Relaxed structures from a DFT study of these cases:
- HfCl4 adsorbed on a full inhibitor layer of butanethiol (bound by BuSH → C4H9S* + ½ H2; 6.1 per nm²) on bare Co(0001)
- the reaction [C4H9S]* + HfCl4 → Cl* + [C4H9S]HfCl3 at a full inhibitor layer of butanethiol (bound by BuSH → C4H9S* + ½ H2; 6.1 per nm²) on bare Co(0001)
- the reaction HfCl4 → HfCl3* + Cl* at a full inhibitor layer of butanethiol (bound by BuSH → C4H9S* + ½ H2; 6.1 per nm²) on bare Co(0001)
- HfCl4 adsorbed on a full inhibitor layer of butanethiol (bound by BuSH → C4H9S* + ½ H2; 6.1 per nm²), less one molecule per cell, on bare Co(0001)
- the reaction [C4H9S]* + HfCl4 → Cl* + [C4H9S]HfCl3 at a full inhibitor layer of butanethiol (bound by BuSH → C4H9S* + ½ H2; 6.1 per nm²), less one molecule per cell, on bare Co(0001)
- the reaction HfCl4 → HfCl3* + Cl* at a full inhibitor layer of butanethiol (bound by BuSH → C4H9S* + ½ H2; 6.1 per nm²), less one molecule per cell, on bare Co(0001)

They can include metastable forms and reference structures, such as a clean host or a free molecule. Learned potentials proposed many of the starting structures, and made any amorphous part.

A slab (C36Cl4Co112H81HfS9, net moment 200.8 μB), relaxed in r2SCAN+rVV10 with the first 56 atoms held:
243
Lattice="13.0347 0 0 -6.5174 11.2884 0 0 0 35" pbc="T T F"
Co 3.724 0.537 6
Co 10.242 0.537 6
Co -0.466 1.344 6
Co 6.052 1.344 6
Co 1.862 2.15 6
Co 8.38 2.15 6
Co 4.19 2.957 6
Co 10.707 2.957 6
Co 0 3.763 6
Co 6.517 3.763 6
Co 2.328 4.569 6
Co 8.845 4.569 6
Co -1.862 5.375 6
Co 4.655 5.375 6
Co 0.465 6.182 6
Co 6.983 6.182 6
Co -3.724 6.988 6
Co 2.793 6.988 6
Co -1.397 7.794 6
Co 5.121 7.794 6
Co 0.931 8.601 6
Co 7.448 8.601 6
Co -3.259 9.407 6
Co 3.259 9.407 6
Co -0.931 10.213 6
Co 5.586 10.213 6
Co -5.121 11.02 6
Co 1.397 11.02 6
Co 5.121 0.269 8.001
Co 11.638 0.269 8.001
Co 0.931 1.075 8.001
Co 7.448 1.075 8.001
Co 3.259 1.881 8.001
Co 9.776 1.881 8.001
Co -0.931 2.688 8.001
Co 5.586 2.688 8.001
Co 1.397 3.494 8.001
Co 7.914 3.494 8.001
Co 3.724 4.3 8.001
Co 10.242 4.3 8.001
Co -0.465 5.107 8.001
Co 6.052 5.107 8.001
Co 1.862 5.913 8.001
Co 8.38 5.913 8.001
Co -2.328 6.719 8.001
Co 4.19 6.719 8.001
Co 0 7.526 8.001
Co 6.517 7.526 8.001
Co -4.19 8.332 8.001
Co 2.328 8.332 8.001
Co -1.862 9.138 8.001
Co 4.655 9.138 8.001
Co 0.466 9.945 8.001
Co 6.983 9.945 8.001
Co -3.724 10.751 8.001
Co 2.793 10.751 8.001
Co 6.058 1.344 10.05
Co 6.535 3.766 10.047
Co 5.125 7.806 10.046
Co 10.252 0.542 10.062
Co 3.735 0.551 10.097
Co -0.451 1.346 10.079
Co 1.882 2.156 10.061
Co 8.397 2.157 10.062
Co 4.194 2.979 10.07
Co 10.725 2.965 10.075
Co 0.003 3.775 10.054
Co 2.337 4.585 10.076
Co 8.853 4.585 10.071
Co -1.864 5.389 10.083
Co 4.67 5.385 10.061
Co 0.474 6.184 10.051
Co 6.978 6.199 10.066
Co -3.725 7.006 10.054
Co 2.792 7.003 10.061
Co -1.414 7.814 10.066
Co 0.918 8.603 10.058
Co 7.45 8.615 10.069
Co -3.252 9.409 10.072
Co 3.268 9.418 10.062
Co -0.931 10.231 10.07
Co 5.605 10.207 10.069
Co -5.11 11.027 10.07
Co 1.409 11.004 10.062
Co 7.469 1.057 11.931
Co 11.612 0.266 12.014
Co 1.008 1.084 12.017
Co 9.804 1.878 12.02
Co -0.915 2.694 12
Co 5.611 2.672 11.984
Co 1.386 3.496 11.987
Co 7.934 3.47 12.012
Co 3.754 4.329 12.008
Co 10.213 4.287 12.021
Co 6.093 5.042 11.999
Co -0.436 5.133 12.025
Co 1.851 5.932 12.031
Co 8.394 5.952 11.997
Co -2.349 6.732 12.027
Co 4.182 6.722 11.995
Co -0.043 7.513 11.966
Co 6.509 7.564 12.005
Co -4.227 8.347 12.027
Co 2.306 8.333 11.957
Co 4.62 9.11 12.008
Co 0.446 9.912 12.036
Co 7.007 10.007 12.038
Co -3.712 10.759 12.006
Co 2.79 10.765 12.04
Co 5.164 0.3 12.056
Co 3.296 1.927 12.054
Co -1.825 9.205 12.05
S 6.913 6.205 13.745
S 0.446 2.383 13.751
S 3.18 5.751 13.794
S -3.2 9.11 13.85
S 5.614 9.913 13.826
S 1.707 10.02 13.839
S 4.671 1.665 13.851
S -1.35 5.971 13.868
Cl 9.319 3.115 13.96
H 2.783 0.09 14.667
H 5.362 3.831 14.72
H 11.923 0.778 14.94
H 6.647 2.622 14.887
H 3.878 11.164 14.928
C 5.58 2.806 15.028
H 8.975 6.519 14.968
H 0.566 6.944 15.012
H 2.954 7.802 15.029
H -0.816 8.069 14.971
H 6.598 0.026 15.069
H 2.252 3.199 15.102
H 0.893 4.342 15.056
C -0.517 7.032 15.142
H 4.62 7.193 15.079
C -3.829 10.366 15.064
C 4.952 11.087 15.105
H 8.222 0.752 15.184
C 1.167 3.294 15.19
C 3.57 6.912 15.191
H -4.891 10.137 15.18
C 1.14 11.104 15.236
C 7.987 6.152 15.254
H 8.064 5.099 15.534
H 7.236 8.029 15.953
H -2.002 10.454 16.19
C 7.343 7.005 16.33
C 5.135 2.526 16.447
C -3.055 10.193 16.359
H 0.837 1.633 16.504
C 0.633 2.711 16.483
H -0.456 2.825 16.503
H 4.071 2.768 16.545
H 2.244 5.898 16.541
C 3.285 6.242 16.52
H -2.088 6.506 16.497
C -0.992 6.514 16.49
H 6.326 6.641 16.521
H 0.858 9.387 16.471
C 1.385 10.346 16.526
C 5.272 10.532 16.483
H 3.903 5.34 16.616
H -0.692 5.464 16.6
H -3.065 9.133 16.642
H 4.845 9.527 16.578
H 2.449 10.099 16.602
H 6.357 10.41 16.577
H 5.225 1.455 16.655
H 3.004 0.801 17.275
H 5.825 4.384 17.302
H 6.997 3.084 17.375
H -3.879 7.328 17.445
H 10.205 0.265 17.533
H 11.718 1.128 17.514
C 5.93 3.308 17.489
C -3.622 11.024 17.505
C 11.287 0.131 17.619
H 2.333 3.382 17.627
C 8.124 7.015 17.639
H 0.613 7.36 17.646
H 2.894 8.052 17.613
H -0.826 8.36 17.578
H -4.7 10.841 17.578
H 6.385 0.023 17.688
C 1.241 3.367 17.719
C 3.537 7.17 17.704
C -0.483 7.323 17.674
H 4.566 7.543 17.661
H 7.958 0.781 17.829
H 0.932 4.417 17.761
C 0.937 11.095 17.774
H 8.186 5.994 18.035
Cl 10.035 3.624 18.084
H 7.38 8.95 18.245
C 7.489 7.946 18.662
C -2.962 10.701 18.839
H -1.889 10.904 18.81
C 5.472 2.975 18.904
H 6.494 7.597 18.95
H 1.21 1.627 19.007
C 0.849 2.658 19.006
H 4.394 3.128 19.011
C 3.294 6.489 19.044
C -0.939 6.751 19.009
H 0.757 9.301 18.973
C 1.199 10.296 19.045
C 5.117 10.851 18.988
H 5.68 1.929 19.144
H -0.238 2.622 19.118
H -0.581 5.726 19.136
H 2.268 6.118 19.118
H -2.032 6.732 19.072
H -3.089 9.643 19.085
H 4.721 9.838 19.107
H 6.2 10.796 19.128
H 3.965 5.636 19.175
H 2.272 10.174 19.216
H 5.973 3.596 19.649
H 8.085 8.024 19.572
H 3.128 0 19.654
H 11.227 0.176 19.796
H 1.256 3.162 19.886
H 3.459 7.176 19.878
H -0.569 7.339 19.853
H 0.779 10.787 19.923
Hf 9.687 3.659 20.366
S 8.101 5.345 20.843
Cl 8.81 1.62 21.037
Cl -1.425 4.082 21.598
H 6.479 3.265 22.143
C 8.022 4.69 22.57
H 5.892 4.806 22.743
H 8.827 3.962 22.76
C 6.677 4.055 22.873
H 8.238 5.537 23.223
H 5.041 2.052 23.899
C 6.627 3.478 24.283
H 7.414 2.724 24.389
H 4.476 3.599 24.525
C 5.273 2.857 24.599
H 6.853 4.266 25.01
H 5.251 2.441 25.607

A slab (C32ClCo112H72S8, net moment 200.8 μB), relaxed in r2SCAN+rVV10 with the first 56 atoms held:
225
Lattice="13.0347 0 0 -6.5174 11.2884 0 0 0 35" pbc="T T F"
Co 3.724 0.537 6
Co 10.242 0.537 6
Co -0.466 1.344 6
Co 6.052 1.344 6
Co 1.862 2.15 6
Co 8.38 2.15 6
Co 4.19 2.957 6
Co 10.707 2.957 6
Co 0 3.763 6
Co 6.517 3.763 6
Co 2.328 4.569 6
Co 8.845 4.569 6
Co -1.862 5.375 6
Co 4.655 5.375 6
Co 0.465 6.182 6
Co 6.983 6.182 6
Co -3.724 6.988 6
Co 2.793 6.988 6
Co -1.397 7.794 6
Co 5.121 7.794 6
Co 0.931 8.601 6
Co 7.448 8.601 6
Co -3.259 9.407 6
Co 3.259 9.407 6
Co -0.931 10.213 6
Co 5.586 10.213 6
Co -5.121 11.02 6
Co 1.397 11.02 6
Co 5.121 0.269 8.001
Co 11.638 0.269 8.001
Co 0.931 1.075 8.001
Co 7.448 1.075 8.001
Co 3.259 1.881 8.001
Co 9.776 1.881 8.001
Co -0.931 2.688 8.001
Co 5.586 2.688 8.001
Co 1.397 3.494 8.001
Co 7.914 3.494 8.001
Co 3.724 4.3 8.001
Co 10.242 4.3 8.001
Co -0.465 5.107 8.001
Co 6.052 5.107 8.001
Co 1.862 5.913 8.001
Co 8.38 5.913 8.001
Co -2.328 6.719 8.001
Co 4.19 6.719 8.001
Co 0 7.526 8.001
Co 6.517 7.526 8.001
Co -4.19 8.332 8.001
Co 2.328 8.332 8.001
Co -1.862 9.138 8.001
Co 4.655 9.138 8.001
Co 0.466 9.945 8.001
Co 6.983 9.945 8.001
Co -3.724 10.751 8.001
Co 2.793 10.751 8.001
Co 6.058 1.346 10.049
Co 6.534 3.767 10.05
Co 5.124 7.805 10.047
Co 10.252 0.541 10.063
Co 3.736 0.551 10.096
Co -0.451 1.345 10.08
Co 1.883 2.156 10.062
Co 8.397 2.158 10.06
Co 4.194 2.977 10.07
Co 10.726 2.965 10.075
Co 0.003 3.775 10.056
Co 2.337 4.585 10.076
Co 8.853 4.585 10.073
Co -1.863 5.387 10.085
Co 4.67 5.385 10.063
Co 0.474 6.182 10.053
Co 6.978 6.199 10.066
Co -3.724 7.004 10.053
Co 2.794 7.003 10.062
Co -1.413 7.812 10.064
Co 0.918 8.602 10.059
Co 7.451 8.614 10.066
Co -3.252 9.409 10.069
Co 3.268 9.418 10.064
Co -0.928 10.233 10.068
Co 5.604 10.208 10.069
Co -5.11 11.027 10.069
Co 1.41 11.004 10.061
Co 7.467 1.057 11.926
Co 11.613 0.264 12.017
Co 1.008 1.085 12.018
Co 9.805 1.876 12.015
Co -0.917 2.692 12.001
Co 5.609 2.672 11.99
Co 1.385 3.495 11.991
Co 7.933 3.468 12.012
Co 3.755 4.328 12.008
Co 10.212 4.286 12.023
Co 6.095 5.042 12.007
Co -0.437 5.133 12.031
Co 1.852 5.932 12.031
Co 8.393 5.952 11.996
Co -2.35 6.735 12.026
Co 4.182 6.72 11.997
Co -0.044 7.512 11.967
Co 6.511 7.565 12.003
Co -4.224 8.349 12.021
Co 2.305 8.33 11.959
Co 4.619 9.108 12.007
Co -1.82 9.208 12.041
Co 0.454 9.912 12.036
Co 7.008 10.006 12.033
Co -3.71 10.76 12.008
Co 2.79 10.766 12.043
Co 5.168 0.298 12.052
Co 3.296 1.926 12.056
S 0.439 2.385 13.755
S 3.182 5.741 13.792
S 6.912 6.226 13.754
S -3.207 9.137 13.837
S 5.622 9.9 13.822
S 1.721 9.985 13.842
S 4.643 1.636 13.852
S -1.355 5.979 13.872
Cl 9.304 3.096 13.958
H 2.753 0.086 14.713
H 5.308 3.806 14.725
H 6.609 2.615 14.88
H 3.914 11.185 14.933
H 11.994 0.737 14.986
C 5.54 2.782 15.026
H 0.86 4.357 15.05
H 8.951 6.717 14.954
H 0.552 6.967 15.023
H 3.014 7.795 15.033
H -0.836 8.084 14.968
H 2.221 3.217 15.131
C -0.532 7.05 15.148
H 4.656 7.123 15.102
H -4.936 10.115 15.148
C -3.871 10.349 15.074
C 4.982 11.061 15.12
H 0.023 11.178 15.078
H 8.112 0.721 15.176
C 1.134 3.311 15.2
C 8.034 6.187 15.226
C 3.595 6.883 15.199
C 1.095 11.037 15.238
H 8.271 5.135 15.398
H 7.093 7.866 16.183
H -2.083 10.405 16.264
C 7.327 6.818 16.411
C -3.14 10.137 16.388
H 0.766 1.664 16.523
C 5.113 2.5 16.454
C 0.577 2.744 16.489
H -0.512 2.872 16.495
H 2.205 5.941 16.537
C 3.265 6.219 16.521
H -2.11 6.547 16.502
C -1.015 6.538 16.497
H 0.935 9.325 16.508
C 1.399 10.316 16.537
C 5.265 10.459 16.486
H 4.056 2.767 16.575
H 3.824 5.279 16.613
H -0.73 5.484 16.606
H 6.365 6.316 16.566
H -3.159 9.068 16.639
H 4.777 9.48 16.56
H 2.478 10.142 16.608
H 6.341 10.266 16.578
H 5.186 1.426 16.656
H 2.842 0.717 17.323
H 7.018 3.049 17.286
H 5.835 4.343 17.303
C 5.959 3.267 17.467
C -3.75 10.933 17.538
C 11.335 0.061 17.641
H 10.259 0.244 17.571
H 11.811 1.04 17.55
H -3.945 7.281 17.552
H 2.986 8.04 17.636
H -0.835 8.375 17.604
H -4.821 10.707 17.597
H 2.27 3.298 17.696
C 1.179 3.402 17.727
H 0.982 4.478 17.7
C 8.153 6.731 17.69
C 3.573 7.118 17.715
C -0.499 7.334 17.69
H 0.596 7.362 17.667
H 4.625 7.423 17.674
H -0.169 11.192 17.706
H 7.854 0.797 17.762
C 0.917 11.072 17.769
H 8.436 5.687 17.869
H 7.111 8.321 18.732
C 5.596 2.923 18.906
C 7.409 7.282 18.899
C -3.093 10.623 18.876
H -2.032 10.89 18.863
C 0.642 2.816 19.025
C 3.287 6.437 19.048
C -0.97 6.748 19.015
C 5.159 10.738 18.994
H 0.86 1.746 19.09
H 5.79 1.868 19.114
H -0.442 2.939 19.091
H 4.534 3.1 19.097
H -0.624 5.717 19.134
H 2.233 6.154 19.129
H -2.061 6.733 19.071
H 6.5 6.707 19.098
H 0.849 9.364 19.105
H -3.163 9.556 19.107
H 4.723 9.741 19.099
C 1.279 10.368 19.07
H 6.241 10.633 19.113
H 3.88 5.524 19.155
H 2.362 10.265 19.17
H 6.167 3.519 19.62
H -3.56 11.177 19.693
H 11.311 0.066 19.818
H 8.026 7.251 19.8
H 1.088 3.301 19.896
H 3.522 7.091 19.89
H -0.599 7.323 19.866
H 0.916 10.918 19.941

A slab (C32Cl4Co112H72HfS8, net moment 200.5 μB), relaxed in r2SCAN+rVV10 with the first 56 atoms held:
229
Lattice="13.0347 0 0 -6.5174 11.2884 0 0 0 32.5" pbc="T T F"
Co 3.724 0.537 6
Co 10.242 0.537 6
Co -0.466 1.344 6
Co 6.052 1.344 6
Co 1.862 2.15 6
Co 8.38 2.15 6
Co 4.19 2.957 6
Co 10.707 2.957 6
Co 0 3.763 6
Co 6.517 3.763 6
Co 2.328 4.569 6
Co 8.845 4.569 6
Co -1.862 5.375 6
Co 4.655 5.375 6
Co 0.465 6.182 6
Co 6.983 6.182 6
Co -3.724 6.988 6
Co 2.793 6.988 6
Co -1.397 7.794 6
Co 5.121 7.794 6
Co 0.931 8.601 6
Co 7.448 8.601 6
Co -3.259 9.407 6
Co 3.259 9.407 6
Co -0.931 10.213 6
Co 5.586 10.213 6
Co -5.121 11.02 6
Co 1.397 11.02 6
Co 5.121 0.269 8.001
Co 11.638 0.269 8.001
Co 0.931 1.075 8.001
Co 7.448 1.075 8.001
Co 3.259 1.881 8.001
Co 9.776 1.881 8.001
Co -0.931 2.688 8.001
Co 5.586 2.688 8.001
Co 1.397 3.494 8.001
Co 7.914 3.494 8.001
Co 3.724 4.3 8.001
Co 10.242 4.3 8.001
Co -0.465 5.107 8.001
Co 6.052 5.107 8.001
Co 1.862 5.913 8.001
Co 8.38 5.913 8.001
Co -2.328 6.719 8.001
Co 4.19 6.719 8.001
Co 0 7.526 8.001
Co 6.517 7.526 8.001
Co -4.19 8.332 8.001
Co 2.328 8.332 8.001
Co -1.862 9.138 8.001
Co 4.655 9.138 8.001
Co 0.466 9.945 8.001
Co 6.983 9.945 8.001
Co -3.724 10.751 8.001
Co 2.793 10.751 8.001
Co 10.26 0.547 10.048
Co 10.722 2.959 10.045
Co 6.529 3.78 10.049
Co 2.321 4.581 10.049
Co 0.937 8.6 10.047
Co 3.271 9.405 10.044
Co 1.412 11.037 10.037
Co 3.737 0.553 10.085
Co -0.455 1.35 10.085
Co 6.071 1.356 10.071
Co 1.876 2.155 10.061
Co 8.394 2.168 10.076
Co 4.197 2.967 10.057
Co -0.005 3.779 10.056
Co 8.838 4.585 10.052
Co -1.862 5.395 10.06
Co 4.672 5.39 10.059
Co 0.469 6.2 10.092
Co 7.001 6.188 10.073
Co -3.709 7.006 10.066
Co 2.806 6.98 10.075
Co -1.389 7.814 10.093
Co 5.128 7.798 10.071
Co 7.456 8.605 10.071
Co -3.243 9.405 10.083
Co -0.932 10.233 10.07
Co 5.597 10.205 10.073
Co -5.113 11.026 10.059
Co 3.717 4.311 11.936
Co 10.227 4.302 11.93
Co 0.502 9.953 11.941
Co 2.792 10.741 11.939
Co 5.175 0.298 12.04
Co 11.615 0.274 12.02
Co 0.989 1.077 12.013
Co 7.476 1.058 11.991
Co 3.276 1.912 12.044
Co 9.829 1.881 12.024
Co -0.95 2.695 12.027
Co 5.591 2.708 11.994
Co 1.374 3.49 11.996
Co 7.921 3.502 12.02
Co -0.475 5.099 12.011
Co 6.034 5.09 12.022
Co 1.857 5.878 12.041
Co 8.446 5.959 12.028
Co -2.301 6.715 12.04
Co 4.201 6.734 12.037
Co 6.509 7.52 12.004
Co -4.216 8.347 12.025
Co 2.31 8.33 11.979
Co 4.602 9.119 12.023
Co 7.005 9.976 12.015
Co -3.719 10.775 12
Co 0.005 7.591 12.058
Co -1.81 9.22 12.073
S 4.624 1.715 13.817
S 8.591 2.322 13.817
S 0.423 2.383 13.762
S 7.16 5.803 13.83
S -0.835 6.45 13.776
S -3.324 9.373 13.799
S 5.497 10.078 13.789
S 3.071 6.237 13.89
H 7.28 8.012 14.846
H 2.814 0.192 14.938
H 4.565 3.868 14.905
H 3.076 8.434 14.93
H 11.594 0.818 15.041
H 6.181 3.148 14.981
H 9.21 4.296 15.042
H 1.465 7.682 14.983
H 3.637 11.065 14.974
C 5.117 2.948 15.12
H 10.5 3.065 15.095
H 2.222 3.227 15.115
H 0.849 4.352 15.078
C 6.757 7.09 15.107
H 5.68 7.267 15.055
C 2.534 7.506 15.132
H -5.054 10.342 15.136
C 4.717 11.08 15.147
C 9.425 3.236 15.202
C 1.135 3.304 15.202
H -2.798 6.514 15.175
C -3.967 10.446 15.173
C -1.763 6.832 15.327
H -1.746 7.92 15.392
H 8.275 6.385 16.445
H 0.865 1.632 16.521
H 3.754 2.081 16.527
C 4.802 2.4 16.498
C 0.612 2.699 16.49
C 8.884 2.741 16.53
H -0.484 2.754 16.491
H 7.795 2.858 16.542
H -1.255 5.098 16.493
C -1.127 6.186 16.541
H -0.047 6.374 16.535
C 7.19 6.545 16.457
C 2.836 6.947 16.512
H 4.782 9.426 16.513
C -3.377 9.994 16.496
H -2.286 10.114 16.466
H 6.206 10.44 16.54
C 5.113 10.47 16.477
H 9.076 1.667 16.621
H 6.739 5.558 16.606
H 2.371 5.956 16.603
H 3.916 6.776 16.605
H -3.569 8.924 16.638
H 5.402 1.501 16.685
H 4.428 4.314 17.413
H 2.765 0.547 17.549
H 7.301 8.429 17.499
H 11.378 0.993 17.606
C 5.045 3.426 17.601
H 6.085 3.766 17.557
H 9.256 4.546 17.634
C 6.825 7.451 17.628
H 5.746 7.64 17.616
H 1.275 7.972 17.587
H 2.798 8.832 17.56
C 1.153 3.396 17.734
H 2.247 3.417 17.689
H 10.579 3.4 17.677
C 9.487 3.479 17.72
H 0.83 4.442 17.73
C 2.361 7.832 17.658
H -5.028 10.65 17.713
C -3.939 10.766 17.686
H 3.47 11.214 17.652
C 4.565 11.229 17.68
H -2.825 6.62 17.784
C -1.735 6.731 17.831
H -1.547 7.81 17.886
Cl 0.686 10.923 18.664
C 0.698 2.717 19.019
C 4.76 2.863 18.986
H -1.368 4.97 19.044
H 8.299 6.675 19.024
C 7.22 6.848 18.97
C 2.725 7.234 19.011
C -3.338 10.306 19.006
H -2.252 10.431 18.989
C 5.051 10.646 19
H 6.144 10.618 19.037
H 1.056 1.685 19.063
H 3.724 2.525 19.077
H -0.394 2.684 19.08
H 7.899 2.998 19.122
C 8.99 2.951 19.06
H 6.726 5.884 19.124
C -1.205 6.05 19.084
H 2.306 6.23 19.12
H 3.811 7.145 19.12
H 4.692 9.622 19.135
H 9.284 1.906 19.195
H 5.403 2.002 19.184
H -0.131 6.219 19.2
H -3.542 9.247 19.188
H 4.94 3.6 19.771
H 6.947 7.503 19.8
H 2.361 7.839 19.845
H 1.065 3.24 19.904
H 9.397 3.528 19.894
H -3.73 10.875 19.853
H 4.706 11.234 19.851
H -1.697 6.43 19.981
Hf 0.589 10.658 20.954
Cl -0.782 8.885 21.472
Cl 2.682 10.242 21.811
Cl 6.288 1.28 21.939

A slab (C32Cl4Co112H72HfS8, net moment 200.5 μB), relaxed in r2SCAN+rVV10 with the first 56 atoms held:
229
Lattice="13.0347 0 0 -6.5174 11.2884 0 0 0 32.5" pbc="T T F"
Co 3.724 0.537 6
Co 10.242 0.537 6
Co -0.466 1.344 6
Co 6.052 1.344 6
Co 1.862 2.15 6
Co 8.38 2.15 6
Co 4.19 2.957 6
Co 10.707 2.957 6
Co 0 3.763 6
Co 6.517 3.763 6
Co 2.328 4.569 6
Co 8.845 4.569 6
Co -1.862 5.375 6
Co 4.655 5.375 6
Co 0.465 6.182 6
Co 6.983 6.182 6
Co -3.724 6.988 6
Co 2.793 6.988 6
Co -1.397 7.794 6
Co 5.121 7.794 6
Co 0.931 8.601 6
Co 7.448 8.601 6
Co -3.259 9.407 6
Co 3.259 9.407 6
Co -0.931 10.213 6
Co 5.586 10.213 6
Co -5.121 11.02 6
Co 1.397 11.02 6
Co 5.121 0.269 8.001
Co 11.638 0.269 8.001
Co 0.931 1.075 8.001
Co 7.448 1.075 8.001
Co 3.259 1.881 8.001
Co 9.776 1.881 8.001
Co -0.931 2.688 8.001
Co 5.586 2.688 8.001
Co 1.397 3.494 8.001
Co 7.914 3.494 8.001
Co 3.724 4.3 8.001
Co 10.242 4.3 8.001
Co -0.465 5.107 8.001
Co 6.052 5.107 8.001
Co 1.862 5.913 8.001
Co 8.38 5.913 8.001
Co -2.328 6.719 8.001
Co 4.19 6.719 8.001
Co 0 7.526 8.001
Co 6.517 7.526 8.001
Co -4.19 8.332 8.001
Co 2.328 8.332 8.001
Co -1.862 9.138 8.001
Co 4.655 9.138 8.001
Co 0.466 9.945 8.001
Co 6.983 9.945 8.001
Co -3.724 10.751 8.001
Co 2.793 10.751 8.001
Co 10.259 0.547 10.048
Co 10.722 2.959 10.045
Co 0.935 8.6 10.047
Co 3.271 9.406 10.043
Co 1.412 11.036 10.037
Co 3.738 0.552 10.083
Co -0.455 1.35 10.085
Co 6.07 1.355 10.07
Co 1.876 2.154 10.062
Co 8.395 2.17 10.076
Co 4.197 2.968 10.058
Co -0.005 3.778 10.059
Co 6.529 3.779 10.05
Co 2.32 4.58 10.051
Co 8.837 4.585 10.055
Co -1.862 5.394 10.06
Co 4.673 5.39 10.06
Co 0.469 6.201 10.091
Co 7.001 6.187 10.074
Co -3.71 7.005 10.068
Co 2.805 6.98 10.074
Co -1.39 7.812 10.094
Co 5.127 7.798 10.069
Co 7.455 8.605 10.07
Co -3.243 9.403 10.082
Co -0.932 10.232 10.072
Co 5.597 10.205 10.072
Co -5.114 11.025 10.058
Co 3.718 4.31 11.939
Co 10.227 4.299 11.93
Co 0.502 9.952 11.945
Co 2.791 10.742 11.939
Co 5.176 0.294 12.041
Co 11.616 0.273 12.017
Co 0.989 1.077 12.013
Co 7.476 1.059 11.985
Co 3.276 1.91 12.044
Co 9.828 1.879 12.024
Co -0.949 2.694 12.027
Co 5.594 2.707 11.996
Co 1.374 3.49 12
Co 7.923 3.498 12.026
Co -0.474 5.101 12.008
Co 6.037 5.086 12.025
Co 1.86 5.878 12.043
Co 8.441 5.958 12.033
Co -2.304 6.711 12.043
Co 4.199 6.73 12.035
Co 6.506 7.519 12
Co -4.219 8.346 12.024
Co 2.309 8.331 11.972
Co 4.601 9.118 12.023
Co 7.005 9.978 12.018
Co -3.722 10.776 11.995
Co 0.003 7.589 12.06
Co -1.813 9.218 12.073
S 4.639 1.723 13.809
S 0.42 2.381 13.765
S 8.635 2.357 13.839
S 7.164 5.768 13.84
S -0.842 6.471 13.782
S -3.339 9.392 13.793
S 5.506 10.053 13.798
S 3.1 6.171 13.886
H 9.436 4.361 14.925
H 7.321 7.967 14.865
H 3.175 8.357 14.935
H 3.613 11.042 14.924
H 2.818 0.195 14.959
H 11.534 0.844 14.953
H 4.601 3.849 14.95
H 5.683 7.292 14.999
H 1.538 7.66 14.988
H 10.586 3.011 15.1
H 6.193 3.075 15.055
H 2.194 3.284 15.116
H 0.779 4.356 15.086
C 6.748 7.067 15.098
C 2.601 7.448 15.136
H -5.065 10.359 15.134
C 4.69 11.1 15.101
C 5.119 2.908 15.16
C 1.106 3.319 15.207
C 9.533 3.299 15.167
H -2.759 6.697 15.235
C -3.976 10.451 15.18
C -1.701 6.951 15.348
H -1.615 8.037 15.38
H 0.912 1.639 16.53
H 3.683 2.062 16.505
C 4.746 2.33 16.51
H -0.489 2.692 16.49
C 0.607 2.692 16.495
C 8.919 2.958 16.511
H 7.867 3.265 16.508
H -1.26 5.221 16.547
H 8.161 6.248 16.49
H 0.011 6.435 16.537
C 7.094 6.505 16.466
C 2.889 6.874 16.512
H 4.831 9.503 16.526
C -3.399 9.973 16.499
H -2.308 10.085 16.479
C 5.089 10.566 16.463
H 8.919 1.87 16.643
H 6.551 5.564 16.615
H 2.387 5.903 16.606
C -1.077 6.302 16.566
H 3.962 6.661 16.595
H -3.598 8.901 16.619
H 6.179 10.619 16.562
H 5.299 1.398 16.677
H 11.202 1.099 17.53
H 4.433 4.219 17.5
H 7.32 8.399 17.472
H 3.35 11.25 17.526
C 10.957 0.034 17.614
H 2.76 0.507 17.586
H 10.7 3.381 17.644
H 6.064 3.597 17.646
H 9.555 4.704 17.596
C 6.778 7.457 17.614
H 5.714 7.717 17.588
H 1.375 7.947 17.603
H 2.919 8.764 17.552
C 5.01 3.299 17.659
C 1.108 3.418 17.739
H 2.201 3.476 17.709
C 9.63 3.616 17.688
H 0.75 4.452 17.721
C 2.457 7.777 17.66
H -5.053 10.625 17.717
C -3.962 10.727 17.7
H -2.727 6.852 17.835
C -1.632 6.911 17.852
H -1.393 7.981 17.87
Cl 0.754 10.793 18.793
C 0.658 2.738 19.025
C 4.675 2.693 19.015
C 9.065 3.168 19.03
H 8.185 6.603 19.032
C 7.122 6.854 18.97
C 2.821 7.176 19.012
C -3.377 10.23 19.014
H -2.289 10.329 19.01
C 4.884 10.797 18.972
H 1.042 1.716 19.083
H 3.621 2.411 19.077
H -0.434 2.68 19.077
H 7.997 3.389 19.102
H -1.334 5.175 19.12
H 6.559 5.931 19.139
C -1.102 6.243 19.113
H 2.387 6.178 19.125
H 3.905 7.071 19.114
H 4.589 9.752 19.107
H 5.971 10.848 19.075
H 5.266 1.789 19.183
H 9.186 2.088 19.155
H -0.016 6.345 19.184
H -3.609 9.174 19.176
H 10.966 0.085 19.791
H 4.885 3.385 19.833
H 6.893 7.541 19.788
H 2.47 7.79 19.843
H 1.004 3.278 19.909
H 9.564 3.663 19.866
H -3.761 10.793 19.868
H -1.536 6.687 20.011
Hf 0.69 10.749 21.098
Cl -1.014 9.36 21.779
Cl 6.857 1.585 21.907
Cl 2.679 9.961 21.945
